Relaxed structures from a DFT study of CH3C(O)CC(CH2)O adsorbed on Ir(211)

They can include metastable forms and reference structures, such as a clean host or a free molecule. Learned potentials proposed many of the starting structures, and made any amorphous part.

A slab (C5H5Ir72O2), relaxed in rev-vdW-DF2 with the first 36 atoms held:
84
Lattice="10.5678 0 0 -2.1136 10.3543 0 0 0 27.5" pbc="T T F"
Ir 9.511 0.863 6
Ir 7.397 2.589 6
Ir 5.284 4.314 6
Ir 3.17 6.04 6
Ir 1.057 7.766 6
Ir -1.057 9.492 6
Ir 3.523 0 6.788
Ir 1.409 1.726 6.788
Ir -0.705 3.451 6.788
Ir 7.75 5.177 6.788
Ir 5.636 6.903 6.788
Ir 3.523 8.629 6.788
Ir 5.988 0.863 7.575
Ir 3.875 2.589 7.575
Ir 1.761 4.314 7.575
Ir -0.352 6.04 7.575
Ir 8.102 7.766 7.575
Ir 5.988 9.492 7.575
Ir 0 0 8.363
Ir 8.454 1.726 8.363
Ir 6.341 3.451 8.363
Ir 4.227 5.177 8.363
Ir 2.114 6.903 8.363
Ir 0 8.629 8.363
Ir 2.466 0.863 9.151
Ir 0.352 2.589 9.151
Ir 8.806 4.314 9.151
Ir 6.693 6.04 9.151
Ir 4.579 7.766 9.151
Ir 2.466 9.492 9.151
Ir 7.045 0 9.938
Ir 4.932 1.726 9.938
Ir 2.818 3.451 9.938
Ir 0.705 5.177 9.938
Ir -1.409 6.903 9.938
Ir 7.045 8.629 9.938
Ir 9.489 0.849 10.72
Ir 7.393 2.567 10.718
Ir 5.265 4.301 10.706
Ir 3.149 6.024 10.716
Ir 1.048 7.75 10.716
Ir -1.065 9.469 10.709
Ir 5.615 6.881 11.45
Ir 1.387 1.702 11.454
Ir 9.824 3.42 11.501
Ir 7.735 5.142 11.481
Ir 3.499 8.605 11.463
Ir 1.391 10.329 11.451
Ir 5.985 0.869 12.242
Ir 5.996 9.487 12.247
Ir 3.891 2.588 12.263
Ir 1.764 4.322 12.251
Ir -0.364 6.035 12.26
Ir 8.103 7.779 12.256
Ir 6.322 3.461 13.037
Ir 0.025 0.006 13.077
Ir 4.235 5.175 13.144
Ir 2.119 6.914 13.139
Ir -0.007 8.627 13.141
Ir 8.488 1.72 13.308
Ir 2.484 0.868 13.784
Ir 0.394 2.586 13.785
Ir 6.685 6.083 13.779
Ir 4.575 7.715 13.78
Ir 2.414 9.498 13.782
Ir 8.77 4.323 13.911
Ir 2.767 3.409 14.5
Ir 0.681 5.127 14.504
Ir 9.126 6.869 14.502
Ir 7.018 8.612 14.539
Ir 4.815 10.223 14.464
Ir 4.906 1.697 14.554
C 8.096 1.265 15.436
C 7.459 2.552 15.819
O 6.18 2.621 15.943
C 8.235 3.783 15.964
O 7.443 9.843 16.118
C 9.12 0.681 16.288
H 9.209 3.656 16.444
H 7.647 4.587 16.42
H -0.062 2.057 17.157
C 9.706 1.37 17.485
H 8.956 1.955 18.033
H 10.157 0.619 18.145

A slab (C5H5Ir72O2), relaxed in rev-vdW-DF2 with the first 36 atoms held:
84
Lattice="10.5678 0 0 -2.1136 10.3543 0 0 0 27.5" pbc="T T F"
Ir 9.511 0.863 6
Ir 7.397 2.589 6
Ir 5.284 4.314 6
Ir 3.17 6.04 6
Ir 1.057 7.766 6
Ir -1.057 9.492 6
Ir 3.523 0 6.788
Ir 1.409 1.726 6.788
Ir -0.705 3.451 6.788
Ir 7.75 5.177 6.788
Ir 5.636 6.903 6.788
Ir 3.523 8.629 6.788
Ir 5.988 0.863 7.575
Ir 3.875 2.589 7.575
Ir 1.761 4.314 7.575
Ir -0.352 6.04 7.575
Ir 8.102 7.766 7.575
Ir 5.988 9.492 7.575
Ir 0 0 8.363
Ir 8.454 1.726 8.363
Ir 6.341 3.451 8.363
Ir 4.227 5.177 8.363
Ir 2.114 6.903 8.363
Ir 0 8.629 8.363
Ir 2.466 0.863 9.151
Ir 0.352 2.589 9.151
Ir 8.806 4.314 9.151
Ir 6.693 6.04 9.151
Ir 4.579 7.766 9.151
Ir 2.466 9.492 9.151
Ir 7.045 0 9.938
Ir 4.932 1.726 9.938
Ir 2.818 3.451 9.938
Ir 0.705 5.177 9.938
Ir -1.409 6.903 9.938
Ir 7.045 8.629 9.938
Ir 9.488 0.851 10.706
Ir 7.378 2.571 10.722
Ir 5.27 4.291 10.717
Ir 3.161 6.021 10.709
Ir 1.033 7.756 10.719
Ir -1.071 9.471 10.711
Ir 5.622 6.877 11.45
Ir 1.389 1.701 11.453
Ir 9.843 3.427 11.453
Ir 7.731 5.149 11.463
Ir 3.497 8.605 11.477
Ir 1.385 10.309 11.498
Ir -0.34 6.032 12.241
Ir 8.096 7.773 12.247
Ir 5.983 0.845 12.27
Ir 3.882 2.595 12.254
Ir 1.766 4.332 12.262
Ir 6.003 9.492 12.264
Ir 0 0.028 13.068
Ir 8.455 1.72 13.135
Ir 6.348 3.465 13.136
Ir 4.229 5.187 13.145
Ir 2.121 6.888 13.054
Ir -0.011 8.663 13.269
Ir 2.455 0.907 13.783
Ir 0.352 2.603 13.787
Ir 8.82 4.264 13.783
Ir 6.653 6.031 13.785
Ir 4.627 7.767 13.782
Ir 2.468 9.465 13.862
Ir 4.888 1.687 14.507
Ir 2.787 3.395 14.502
Ir 9.065 6.766 14.457
Ir 4.893 10.308 14.508
Ir 0.685 5.135 14.553
Ir 7.047 8.611 14.552
C -0.325 8.18 15.366
C 1.028 7.729 15.827
O 2.027 8.527 15.794
O 8.265 9.336 16.079
C -1.046 9.144 16.193
C 1.196 6.344 16.268
H 2.212 6.135 16.621
H 2.554 0.185 16.84
H 0.411 6.013 16.966
C -0.36 9.918 17.275
H 1.03 0.199 17.797
H 0.124 9.231 17.989

A slab (C5H5Ir72O2), relaxed in rev-vdW-DF2 with the first 36 atoms held:
84
Lattice="10.5678 0 0 -2.1136 10.3543 0 0 0 27.5" pbc="T T F"
Ir 9.511 0.863 6
Ir 7.397 2.589 6
Ir 5.284 4.314 6
Ir 3.17 6.04 6
Ir 1.057 7.766 6
Ir -1.057 9.492 6
Ir 3.523 0 6.788
Ir 1.409 1.726 6.788
Ir -0.705 3.451 6.788
Ir 7.75 5.177 6.788
Ir 5.636 6.903 6.788
Ir 3.523 8.629 6.788
Ir 5.988 0.863 7.575
Ir 3.875 2.589 7.575
Ir 1.761 4.314 7.575
Ir -0.352 6.04 7.575
Ir 8.102 7.766 7.575
Ir 5.988 9.492 7.575
Ir 0 0 8.363
Ir 8.454 1.726 8.363
Ir 6.341 3.451 8.363
Ir 4.227 5.177 8.363
Ir 2.114 6.903 8.363
Ir 0 8.629 8.363
Ir 2.466 0.863 9.151
Ir 0.352 2.589 9.151
Ir 8.806 4.314 9.151
Ir 6.693 6.04 9.151
Ir 4.579 7.766 9.151
Ir 2.466 9.492 9.151
Ir 7.045 0 9.938
Ir 4.932 1.726 9.938
Ir 2.818 3.451 9.938
Ir 0.705 5.177 9.938
Ir -1.409 6.903 9.938
Ir 7.045 8.629 9.938
Ir 9.491 0.844 10.718
Ir 7.381 2.571 10.718
Ir 5.269 4.296 10.72
Ir 3.153 6.016 10.72
Ir 1.042 7.744 10.714
Ir -1.074 9.47 10.719
Ir 1.386 1.705 11.456
Ir 9.843 3.432 11.456
Ir 7.735 5.155 11.459
Ir 5.619 6.88 11.454
Ir 3.505 8.601 11.461
Ir 1.388 10.329 11.46
Ir 6 0.866 12.254
Ir 3.871 2.606 12.257
Ir 1.749 4.335 12.291
Ir -0.335 6.048 12.282
Ir 8.107 7.786 12.271
Ir 6.008 9.491 12.274
Ir 0 0.006 13.122
Ir 8.459 1.728 13.147
Ir 6.346 3.456 13.14
Ir 4.224 5.181 13.144
Ir 2.118 6.91 13.124
Ir 0.001 8.627 13.129
Ir 2.456 0.85 13.774
Ir 0.35 2.571 13.779
Ir 8.804 4.289 13.774
Ir 6.661 6.035 13.775
Ir 4.577 7.758 13.787
Ir 2.454 9.483 13.773
Ir 4.873 1.653 14.499
Ir 2.784 3.357 14.503
Ir 9.081 6.798 14.535
Ir 4.853 10.299 14.499
Ir 0.67 5.127 14.561
Ir 6.988 8.565 14.557
H -1.972 9.836 16.154
C -1.113 7.14 16.405
C 7.802 9.11 16.411
O 0.773 5.709 16.472
H 7.04 9.585 17.044
C -0.031 6.528 17.085
C 8.411 7.937 17.124
O 8.043 7.591 18.241
C 0.301 6.756 18.526
H 1.382 6.636 18.672
H -0.029 7.744 18.867
H -0.22 6.009 19.145

A slab (C5H5Ir72O2), relaxed in rev-vdW-DF2 with the first 36 atoms held:
84
Lattice="10.5678 0 0 -2.1136 10.3543 0 0 0 27.5" pbc="T T F"
Ir 9.511 0.863 6
Ir 7.397 2.589 6
Ir 5.284 4.314 6
Ir 3.17 6.04 6
Ir 1.057 7.766 6
Ir -1.057 9.492 6
Ir 3.523 0 6.788
Ir 1.409 1.726 6.788
Ir -0.705 3.451 6.788
Ir 7.75 5.177 6.788
Ir 5.636 6.903 6.788
Ir 3.523 8.629 6.788
Ir 5.988 0.863 7.575
Ir 3.875 2.589 7.575
Ir 1.761 4.314 7.575
Ir -0.352 6.04 7.575
Ir 8.102 7.766 7.575
Ir 5.988 9.492 7.575
Ir 0 0 8.363
Ir 8.454 1.726 8.363
Ir 6.341 3.451 8.363
Ir 4.227 5.177 8.363
Ir 2.114 6.903 8.363
Ir 0 8.629 8.363
Ir 2.466 0.863 9.151
Ir 0.352 2.589 9.151
Ir 8.806 4.314 9.151
Ir 6.693 6.04 9.151
Ir 4.579 7.766 9.151
Ir 2.466 9.492 9.151
Ir 7.045 0 9.938
Ir 4.932 1.726 9.938
Ir 2.818 3.451 9.938
Ir 0.705 5.177 9.938
Ir -1.409 6.903 9.938
Ir 7.045 8.629 9.938
Ir 9.495 0.839 10.717
Ir 7.383 2.566 10.71
Ir 5.266 4.294 10.718
Ir 3.15 6.023 10.718
Ir 1.04 7.748 10.72
Ir -1.072 9.471 10.721
Ir 1.391 1.702 11.455
Ir 9.846 3.425 11.461
Ir 7.727 5.152 11.463
Ir 5.611 6.88 11.46
Ir 3.502 8.609 11.457
Ir 1.393 10.332 11.461
Ir 6.006 0.871 12.28
Ir 3.879 2.607 12.267
Ir 1.78 4.317 12.269
Ir -0.34 6.044 12.255
Ir 8.097 7.782 12.257
Ir 5.978 9.509 12.287
Ir 10.562 0.003 13.142
Ir 8.462 1.734 13.116
Ir 6.349 3.457 13.109
Ir 4.224 5.179 13.132
Ir 2.119 6.903 13.148
Ir 0.009 8.639 13.142
Ir 2.433 0.865 13.779
Ir 0.353 2.581 13.787
Ir 8.797 4.307 13.774
Ir 6.681 6.027 13.778
Ir 4.575 7.754 13.782
Ir 2.469 9.468 13.779
Ir 4.859 1.629 14.522
Ir 0.623 5.122 14.499
Ir 9.099 6.83 14.499
Ir 7.01 8.535 14.504
Ir 2.756 3.389 14.558
Ir 4.896 10.304 14.56
C 5.51 2.32 16.219
O 7.257 0.726 16.386
C 3.444 3.813 16.491
C 4.928 3.644 16.622
H 3.144 4.816 16.822
C 6.627 1.758 16.873
O 5.665 4.559 16.98
H 2.921 3.028 17.069
H 8.001 2.977 17.946
C 7.188 2.265 18.166
H 7.606 1.428 18.739
H 6.437 2.802 18.755

A slab (C5H5Ir72O2), relaxed in rev-vdW-DF2 with the first 36 atoms held:
84
Lattice="10.5678 0 0 -2.1136 10.3543 0 0 0 27.5" pbc="T T F"
Ir 9.511 0.863 6
Ir 7.397 2.589 6
Ir 5.284 4.314 6
Ir 3.17 6.04 6
Ir 1.057 7.766 6
Ir -1.057 9.492 6
Ir 3.523 0 6.788
Ir 1.409 1.726 6.788
Ir -0.705 3.451 6.788
Ir 7.75 5.177 6.788
Ir 5.636 6.903 6.788
Ir 3.523 8.629 6.788
Ir 5.988 0.863 7.575
Ir 3.875 2.589 7.575
Ir 1.761 4.314 7.575
Ir -0.352 6.04 7.575
Ir 8.102 7.766 7.575
Ir 5.988 9.492 7.575
Ir 0 0 8.363
Ir 8.454 1.726 8.363
Ir 6.341 3.451 8.363
Ir 4.227 5.177 8.363
Ir 2.114 6.903 8.363
Ir 0 8.629 8.363
Ir 2.466 0.863 9.151
Ir 0.352 2.589 9.151
Ir 8.806 4.314 9.151
Ir 6.693 6.04 9.151
Ir 4.579 7.766 9.151
Ir 2.466 9.492 9.151
Ir 7.045 0 9.938
Ir 4.932 1.726 9.938
Ir 2.818 3.451 9.938
Ir 0.705 5.177 9.938
Ir -1.409 6.903 9.938
Ir 7.045 8.629 9.938
Ir 9.494 0.844 10.716
Ir 7.383 2.571 10.718
Ir 5.272 4.3 10.72
Ir 3.156 6.017 10.723
Ir 1.045 7.749 10.713
Ir -1.066 9.477 10.717
Ir 1.393 10.336 11.45
Ir 1.389 1.703 11.456
Ir 9.847 3.434 11.452
Ir 7.726 5.163 11.475
Ir 5.628 6.869 11.487
Ir 3.511 8.602 11.454
Ir 6 0.865 12.251
Ir 3.869 2.605 12.256
Ir 1.747 4.34 12.3
Ir -0.344 6.034 12.27
Ir 8.092 7.772 12.265
Ir 6.014 9.478 12.288
Ir 6.343 3.447 13.135
Ir 4.219 5.174 13.134
Ir 2.119 6.905 13.141
Ir -0.005 8.624 13.133
Ir 8.45 10.345 13.14
Ir 8.463 1.723 13.15
Ir 8.809 4.265 13.747
Ir 2.458 0.835 13.771
Ir 0.351 2.563 13.777
Ir 4.551 7.777 13.771
Ir 2.448 9.48 13.769
Ir 6.664 6.013 13.882
Ir 4.872 1.653 14.497
Ir 2.781 3.351 14.506
Ir -1.386 6.866 14.496
Ir 4.845 10.319 14.503
Ir 0.667 5.109 14.583
Ir 6.987 8.647 14.569
C 6.487 5.719 16.036
H 6.773 4.687 16.265
H 5.466 5.975 16.34
C 8.897 6.411 16.372
C 7.477 6.742 16.387
O 7.065 7.989 16.52
O 0.267 5.102 16.581
C -0.818 5.597 17.115
C -1.046 5.257 18.555
H 9.519 4.164 18.684
H 8.574 5.675 18.917
H -0.225 5.657 19.169
